Relaxed surfaces of GaSe (P42/ncm)

Miller indices refer to the conventional cell with roughly a = 6.2 Å, c = 10.0 Å. A slab's termination, or an adsorbate's site, needn't be the most stable one. Unless it was free, the lattice is the bulk crystal's, which may come from another functional.

A (110) slab (24 Ga and 24 Se atoms), relaxed in r2SCAN+rVV10:
48
Lattice="8.5508 0 0 0 10.0409 0 0 0 26.1898" pbc="T T F"
Ga 4.283 7.361 6.666
Se 4.283 4.475 7.163
Se 0.007 5.539 7.233
Ga 0.007 3.291 7.897
Se 1.807 1.872 8.445
Se 6.759 1.872 8.445
Se 2.404 8.355 8.579
Se 6.161 8.355 8.579
Ga 2.832 4.068 9.065
Ga 5.733 4.068 9.065
Ga 1.659 6.157 9.172
Ga 6.906 6.157 9.172
Ga 4.283 8.77 10.132
Ga 0.007 1.182 10.221
Se 4.283 3.382 10.903
Se 0.007 6.599 10.931
Se 0.007 3.453 11.198
Se 4.283 6.579 11.27
Ga 4.283 0.97 11.392
Ga 0.007 8.968 11.421
Se 2.418 1.459 13.046
Se 6.147 1.459 13.046
Ga 1.715 3.822 13.051
Ga 6.851 3.822 13.051
Ga 2.575 6.21 13.086
Ga 5.99 6.21 13.086
Se 1.872 8.573 13.09
Se 6.694 8.573 13.09
Ga 4.283 1.064 14.716
Ga 0.007 9.062 14.744
Se 0.007 3.453 14.866
Se 4.283 6.579 14.938
Se 4.283 3.433 15.205
Se 0.007 6.65 15.233
Ga 4.283 8.85 15.915
Ga 0.007 1.262 16.004
Ga 2.63 3.876 16.964
Ga 5.935 3.876 16.964
Ga 1.458 5.965 17.071
Ga 7.107 5.965 17.071
Se 1.886 1.677 17.557
Se 6.679 1.677 17.557
Se 2.483 8.16 17.691
Se 6.082 8.16 17.691
Ga 4.283 6.741 18.24
Se 4.283 4.494 18.903
Se 0.007 5.558 18.973
Ga 0.007 2.671 19.47

A (211) slab (32 Ga and 32 Se atoms), relaxed in r2SCAN+rVV10 with the first 25 atoms held:
64
Lattice="11.7208 0 0 -5.4828 11.9948 0 0 0 25.3374" pbc="T T F"
Se 4.33 8.107 10.71
Ga 7.028 2.948 10.846
Se 3.09 1.543 11.041
Ga 0.822 2.451 11.136
Se 8.74 1.242 11.217
Ga 6.598 7.743 11.547
Ga 2.727 6.37 11.572
Ga 0.392 7.247 11.837
Ga 8.242 5.874 11.862
Se -0.138 0.38 12.192
Ga 2.297 11.166 12.274
Se 5.512 0.079 12.368
Ga -3.909 10.669 12.563
Se -1.211 5.51 12.699
Se 4.439 5.208 12.875
Se 7.281 3.935 13.145
Se 1.211 3.634 13.321
Ga -1.573 10.469 13.457
Se 6.209 9.065 13.652
Ga 3.941 9.973 13.746
Se 0.138 8.763 13.828
Ga -0.392 1.897 14.183
Ga 3.479 3.27 14.158
Ga 8.993 2.773 14.448
Ga 5.123 1.4 14.473
Se 6.059 9.326 6.891
Se -0.216 9.031 7.152
Se 4.79 2.043 7.703
Ga 7.464 7.727 7.928
Se 6.037 5.83 8.051
Se 1.025 0.96 8.151
Ga 1.608 7.751 8.191
Ga -1.788 7.521 8.451
Se -0.047 5.817 8.63
Ga 3.948 6.8 8.608
Ga 6.14 10.944 8.608
Ga 3.322 0.513 8.781
Ga -0.683 10.486 9.189
Ga 3.844 11.45 9.552
Se 8.609 4.54 9.708
Se 2.938 4.78 9.676
Ga 4.758 3.066 9.845
Se 1.779 10.1 9.924
Se -4.2 9.7 10.255
Ga -0.808 4.234 10.473
Se -1.354 8.558 10.735
Se -3.055 7.435 14.721
Se 3.088 7.69 14.944
Ga 4.871 5.893 15.225
Ga 1.203 5.628 15.296
Se 7.306 1.278 15.481
Se 1.11 0.949 15.802
Se -1.414 11.464 15.791
Ga -1.226 6.276 15.891
Se 4.368 11.077 16.014
Ga 7.181 5.937 16.137
Ga -4.842 10.642 16.109
Ga 0.073 9.641 16.209
Se 3.108 4.47 16.346
Ga 2.509 9.623 16.365
Se 9.079 4.345 16.496
Ga -3.512 8.664 16.864
Se -1.144 8.133 17.65
Se 6.884 7.203 18.15

A (502) slab (72 Ga and 72 Se atoms), relaxed in r2SCAN+rVV10 with the first 48 atoms held:
144
Lattice="6.0463 0 0 0 51.6405 0 0 0 23.6683" pbc="T T F"
Se 3.227 22.155 10.497
Se 5.843 47.976 10.497
Se 2.819 9.792 10.628
Ga 3.359 12.176 10.648
Ga 0.335 24.904 10.604
Se 0.204 35.612 10.628
Ga 5.711 37.996 10.648
Ga 2.688 50.724 10.604
Ga 0.335 9.396 10.669
Se 5.843 11.781 10.689
Ga 5.711 22.489 10.713
Ga 2.688 35.217 10.669
Se 3.227 37.601 10.689
Ga 3.359 48.309 10.713
Se 2.819 25.238 10.82
Se 0.204 51.058 10.82
Se 3.227 1.216 11.673
Se 5.843 27.036 11.673
Ga 0.335 3.965 11.78
Ga 2.688 14.277 11.844
Se 0.204 14.672 11.804
Ga 5.711 17.057 11.824
Ga 2.688 29.785 11.78
Ga 0.335 40.098 11.844
Se 2.819 40.493 11.804
Ga 3.359 42.877 11.824
Ga 5.711 1.549 11.888
Se 3.227 16.662 11.864
Ga 3.359 27.37 11.888
Se 5.843 42.482 11.864
Se 2.819 4.298 11.996
Se 0.204 30.118 11.996
Se 5.843 6.097 12.848
Se 3.227 31.917 12.848
Ga 2.688 8.846 12.956
Ga 0.335 19.158 13.02
Se 2.819 19.553 12.98
Se 5.843 21.543 13.04
Ga 3.359 21.938 13
Ga 0.335 34.666 12.956
Ga 2.688 44.978 13.02
Se 0.204 45.374 12.98
Se 3.227 47.363 13.04
Ga 5.711 47.758 13
Ga 3.359 6.43 13.064
Ga 5.711 32.251 13.064
Se 0.204 9.179 13.171
Se 2.819 34.999 13.171
Se 5.837 23.137 5.882
Se 3.233 48.957 5.882
Se 5.766 7.359 6.919
Se 3.303 33.179 6.919
Se 0.263 10.853 7.01
Se 3.13 20.968 7.04
Se 2.76 36.673 7.01
Se 5.939 46.788 7.04
Ga 0.916 21.685 7.199
Ga 2.107 47.505 7.199
Ga 3.711 8.229 7.508
Ga 5.359 34.049 7.508
Ga 2.451 10.337 7.663
Ga 4.14 23.35 7.683
Ga 0.572 36.157 7.663
Ga 4.929 49.17 7.683
Se 5.673 1.958 8.001
Se 3.397 27.778 8.001
Se 3.253 12.551 8.168
Se 2.695 15.71 8.223
Se 0.339 25.753 8.242
Se 5.816 38.371 8.168
Se 0.328 41.531 8.223
Se 2.684 51.573 8.242
Ga 2.863 25.465 8.322
Ga 0.161 51.285 8.322
Ga 5.751 12.719 8.387
Ga 3.319 38.54 8.387
Ga 3.474 2.179 8.795
Ga 0.477 15.071 8.8
Ga 5.596 27.999 8.795
Ga 2.546 40.891 8.8
Se 0.23 20.625 9.242
Se 2.793 46.445 9.242
Se 5.783 17.343 9.321
Ga 2.743 20.034 9.344
Se 3.286 43.163 9.321
Ga 0.28 45.854 9.344
Ga 2.608 4.443 9.449
Se 0.171 4.827 9.441
Ga 5.804 7.251 9.392
Ga 0.415 30.264 9.449
Se 2.852 30.647 9.441
Ga 3.266 33.071 9.392
Se 3.222 6.831 9.515
Ga 3.302 17.606 9.505
Se 5.848 32.652 9.515
Ga 5.768 43.426 9.505
Se 5.875 0.687 14.228
Ga 3.438 1.071 14.219
Ga 0.278 13.729 14.163
Se 0.199 24.503 14.153
Se 3.194 26.507 14.228
Ga 5.631 26.891 14.219
Ga 2.745 39.549 14.163
Se 2.825 50.323 14.153
Ga 5.766 11.3 14.324
Se 2.76 13.992 14.347
Ga 2.781 24.084 14.276
Ga 3.303 37.121 14.324
Se 0.263 39.812 14.347
Ga 0.243 49.904 14.276
Se 3.253 10.71 14.426
Se 5.817 36.53 14.426
Ga 2.573 3.335 14.873
Ga 3.5 16.264 14.869
Ga 0.45 29.155 14.873
Ga 5.569 42.084 14.869
Ga 5.886 5.869 15.346
Ga 2.728 18.615 15.282
Ga 3.184 31.69 15.346
Ga 0.296 44.435 15.282
Se 3.362 5.582 15.426
Se 5.718 15.624 15.445
Se 5.707 31.402 15.426
Se 3.351 41.444 15.445
Se 0.23 18.783 15.501
Se 2.793 44.604 15.501
Se 0.374 3.557 15.667
Se 2.65 29.377 15.667
Ga 1.117 7.985 15.986
Ga 5.474 20.997 16.005
Ga 1.906 33.805 15.986
Ga 3.595 46.818 16.005
Ga 0.688 23.105 16.16
Ga 2.336 48.926 16.16
Ga 3.939 9.649 16.469
Ga 5.131 35.469 16.469
Se 0.107 10.367 16.629
Se 2.916 36.187 16.629
Se 3.287 20.482 16.658
Se 2.743 23.976 16.75
Se 5.783 46.302 16.658
Se 0.28 49.796 16.75
Se 2.813 8.198 17.786
Se 0.21 34.018 17.786
